Relaxed point defects in Ca2WO5 (P21/c)

Each is one defect in a periodic cell, named by the atoms that it adds and removes. Nearby atoms may have rearranged, and its site needn't be the most stable one. Unless it was free, the lattice is the bulk crystal's, which may come from another functional.

One interstitial Sr atom (Ca32O80SrW16, atomic moments summing to 1.9 μB), loosely relaxed in HSE06:
129
Lattice="-3.811 0 -10.4533 7.4351 -10.5699 0.0016 -7.4351 -10.5699 -0.0016" pbc="T T T"
W -7.518 -15.822 -10.449
O -5.611 -11.184 -10.437
O -9.441 -9.901 -10.445
O 0.409 -14.222 -9.739
O -7.033 -8.908 -9.701
O 0.416 -8.919 -9.72
O -6.961 -14.197 -9.636
O -4.265 -3.855 -9.35
Sr -2.183 -2.454 -9.413
O -4.184 -19.582 -9.348
O -3.991 -14.415 -9.259
O -4.178 -9.102 -9.309
Ca -1.76 -18.421 -9.14
Ca -1.703 -13.166 -9.145
Ca -1.761 -7.877 -9.12
O -3.324 -11.546 -8.967
O -3.494 -6.336 -8.971
O -3.527 -16.925 -8.946
O -3.843 -0.944 -8.921
O -0.284 -16.643 -8.756
O -0.259 -11.349 -8.751
Ca -5.176 -12.702 -8.711
O -7.738 -11.374 -8.65
O -0.298 -6.074 -8.724
Ca 1.696 -12.762 -8.498
Ca -5.639 -7.487 -8.538
Ca 1.771 -7.478 -8.515
Ca -7.501 -13.223 -7.559
Ca -3.816 -15.453 -7.17
Ca -3.824 -10.124 -7.177
Ca 3.591 -10.119 -7.17
Ca -3.845 -4.856 -7.204
O -1.884 -3.625 -7.081
O -1.771 -19.232 -6.991
O -1.709 -13.998 -6.977
O -1.758 -8.727 -6.973
O 1.432 -14.272 -6.757
O -5.889 -8.984 -6.779
O 1.474 -9.014 -6.754
O -5.925 -14.429 -6.71
Ca -0.277 -15.804 -6.607
O -5.291 -11.906 -6.555
Ca -0.305 -10.493 -6.612
Ca -7.716 -10.332 -6.583
Ca -0.405 -5.418 -6.529
O 2.201 -11.79 -6.351
O -5.314 -6.484 -6.431
O 2.165 -6.542 -6.417
O -2.362 -1.086 -6.098
O -2.471 -16.853 -5.963
O -2.495 -11.589 -5.974
O -2.5 -6.354 -5.988
W -1.867 -13.188 -5.253
O -7.437 -12.591 -5.293
O -0.069 -12.513 -5.27
W -2.045 -18.506 -5.221
O -0.105 -17.805 -5.248
O -3.746 -13.883 -5.229
W -5.573 -13.231 -5.207
W 1.827 -13.237 -5.229
O -3.807 -8.639 -5.188
O 3.637 -8.615 -5.212
W -2.049 -7.985 -5.204
W -5.76 -7.879 -5.245
W 1.688 -7.911 -5.233
O -0.104 -7.286 -5.214
O -3.817 -3.341 -5.19
W -1.952 -2.655 -5.182
O -1.398 -20.106 -4.529
O -1.407 -14.816 -4.468
O -1.38 -9.565 -4.492
O -1.374 -4.296 -4.515
O 1.46 -9.358 -4.059
O -6.097 -9.335 -4.121
O -5.964 -14.632 -4.033
O 1.385 -14.645 -4.046
Ca -3.559 -15.883 -3.867
Ca 3.824 -10.657 -3.852
Ca -3.572 -5.345 -3.886
O -5.289 -12.101 -3.755
Ca -3.511 -10.632 -3.826
O 2.067 -12.146 -3.694
O -5.296 -6.862 -3.742
O 2.125 -6.839 -3.741
O -2.106 -17.675 -3.49
O -2.062 -12.387 -3.499
O -2.099 -7.119 -3.502
O -2.052 -1.758 -3.433
Ca -0.051 -16.262 -3.287
Ca -7.5 -11.01 -3.307
Ca 0.006 -11.001 -3.306
Ca -0.019 -5.699 -3.287
Ca -5.568 -13.612 -2.002
Ca 1.786 -13.626 -1.957
Ca -5.576 -8.377 -2.003
Ca 1.847 -8.333 -1.98
O 3.855 -9.699 -1.787
O -3.593 -9.645 -1.83
O -3.516 -4.462 -1.777
O -3.53 -14.984 -1.717
O -0.397 -20.038 -1.603
O -0.273 -9.449 -1.578
O -0.286 -4.184 -1.551
O -0.38 -14.78 -1.498
Ca -2.118 -18.526 -1.353
Ca -2.072 -13.199 -1.391
Ca -2.099 -8.01 -1.382
Ca -2.071 -2.684 -1.36
O 0.409 -17.273 -1.186
O 0.334 -11.985 -1.182
O 0.361 -6.706 -1.217
O 0.446 -1.394 -1.087
O 3.137 -12.156 -0.776
O -4.176 -12.146 -0.837
O -4.262 -6.89 -0.8
O 3.215 -6.85 -0.78
O 5.521 -11.17 -0.164
O 1.876 -15.203 -0.075
W 0.02 -10.497 -0.056
W 3.72 -10.544 -0.051
O 1.875 -9.821 -0.058
O -1.869 -5.964 -0.059
W -3.708 -5.288 -0.051
W -0.03 -21.002 -0.048
O -1.864 -16.491 0
W 0.032 -15.871 -0.027
W -3.712 -10.53 -0.019
W -0.009 -5.299 -0.047
O 1.857 -4.642 -0.041

One interstitial Sr atom (Ca32O80SrW16, charge -1, atomic moments summing to 2.9 μB), loosely relaxed in HSE06:
129
Lattice="-3.811 0 -10.4533 7.4351 -10.5699 0.0016 -7.4351 -10.5699 -0.0016" pbc="T T T"
W -7.543 -15.816 -10.451
O -5.636 -16.514 -10.438
O -9.442 -9.888 -10.447
O -6.961 -14.189 -9.655
O 0.408 -14.215 -9.737
O -7.028 -8.915 -9.689
O 0.427 -8.935 -9.707
O -4.201 -19.577 -9.354
Sr -2.194 -2.451 -9.425
O -3.977 -14.43 -9.253
O -4.199 -9.117 -9.304
O -4.276 -3.841 -9.35
Ca -1.732 -18.421 -9.137
Ca -1.708 -13.185 -9.149
Ca -1.721 -7.826 -9.098
O -3.324 -11.553 -8.974
O -3.527 -6.345 -8.978
O -3.462 -16.929 -8.928
O -3.841 -0.933 -8.916
O -0.27 -16.643 -8.742
Ca -5.172 -12.715 -8.738
O -7.734 -11.383 -8.655
O -0.267 -11.36 -8.745
O -0.239 -6.14 -8.643
Ca 1.695 -12.759 -8.506
Ca -5.637 -7.471 -8.545
Ca 1.752 -7.453 -8.499
Ca -7.498 -13.251 -7.588
Ca -3.786 -15.455 -7.169
Ca -3.823 -10.129 -7.186
Ca 3.578 -10.106 -7.171
Ca -3.837 -4.859 -7.222
O -1.888 -3.61 -7.083
O -1.773 -19.243 -6.985
O -1.706 -14.004 -6.972
O -1.757 -8.74 -6.968
O 1.432 -14.27 -6.758
O -5.892 -8.984 -6.771
O -5.911 -14.433 -6.731
O 1.469 -9.013 -6.739
Ca -0.269 -15.808 -6.602
O -5.286 -11.909 -6.578
Ca -0.302 -10.5 -6.614
Ca -7.72 -10.346 -6.59
Ca -0.398 -5.429 -6.544
O 2.181 -11.786 -6.361
O -5.307 -6.481 -6.424
O 2.206 -6.549 -6.386
O -2.391 -1.075 -6.094
O -2.442 -16.86 -5.966
O -2.491 -11.593 -5.979
O -2.498 -6.36 -5.99
O -7.442 -12.567 -5.326
O -0.068 -12.509 -5.264
W -2.039 -18.508 -5.213
O -0.097 -17.808 -5.237
O -3.747 -13.887 -5.231
W -5.562 -13.233 -5.229
W -1.852 -13.186 -5.248
W 1.845 -13.239 -5.232
O -3.803 -8.644 -5.188
O 3.643 -8.617 -5.198
W -2.045 -7.989 -5.206
W -5.754 -7.881 -5.239
W 1.694 -7.911 -5.218
O -0.1 -7.29 -5.211
O -3.811 -3.338 -5.198
W -1.942 -2.642 -5.195
O -1.385 -20.111 -4.526
O -1.403 -14.814 -4.462
O -1.378 -9.568 -4.484
O -1.388 -4.284 -4.517
O -6.002 -14.621 -4.066
O 1.38 -14.645 -4.058
O -6.084 -9.333 -4.108
O 1.473 -9.358 -4.038
Ca -3.564 -5.341 -3.886
Ca -3.57 -15.879 -3.843
O -5.284 -12.104 -3.774
Ca 3.833 -10.652 -3.836
Ca -3.507 -10.628 -3.819
O 2.077 -12.149 -3.698
O -5.285 -6.857 -3.74
O 2.109 -6.835 -3.724
O -2.101 -17.683 -3.485
O -2.064 -12.383 -3.501
O -2.101 -7.119 -3.504
O -2.038 -1.748 -3.441
Ca -0.047 -16.259 -3.273
Ca -7.491 -11.018 -3.308
Ca 0.013 -11 -3.296
Ca -0.035 -5.695 -3.289
Ca -5.57 -13.64 -2.016
Ca -5.563 -8.37 -1.994
Ca 1.84 -8.32 -1.96
Ca 1.782 -13.643 -1.948
O -3.606 -14.927 -1.811
O 3.851 -9.696 -1.78
O -3.583 -9.637 -1.827
O -3.526 -4.459 -1.784
O -0.406 -20.038 -1.606
O -0.281 -9.442 -1.574
O -0.344 -4.182 -1.573
O -0.34 -14.768 -1.493
Ca -2.125 -13.265 -1.414
Ca -2.097 -7.983 -1.369
Ca -2.089 -2.683 -1.361
Ca -2.128 -18.523 -1.336
O 0.424 -17.28 -1.189
O 0.37 -11.963 -1.187
O 0.335 -6.701 -1.23
O 0.439 -1.391 -1.083
O 3.134 -12.155 -0.777
O -4.198 -12.131 -0.847
O -4.252 -6.896 -0.795
O 3.226 -6.859 -0.779
O 5.516 -11.173 -0.157
O 1.885 -15.204 -0.065
W 0.014 -10.495 -0.058
O -1.884 -5.954 -0.057
W -0.01 -5.28 -0.06
O 1.804 -4.629 -0.063
W -0.035 -20.995 -0.049
W -0.023 -15.907 -0.013
W 3.702 -15.847 -0.045
O -1.801 -11.199 -0.003
W -3.709 -10.532 -0.023
W 3.708 -10.542 -0.042
O 1.873 -9.807 -0.041
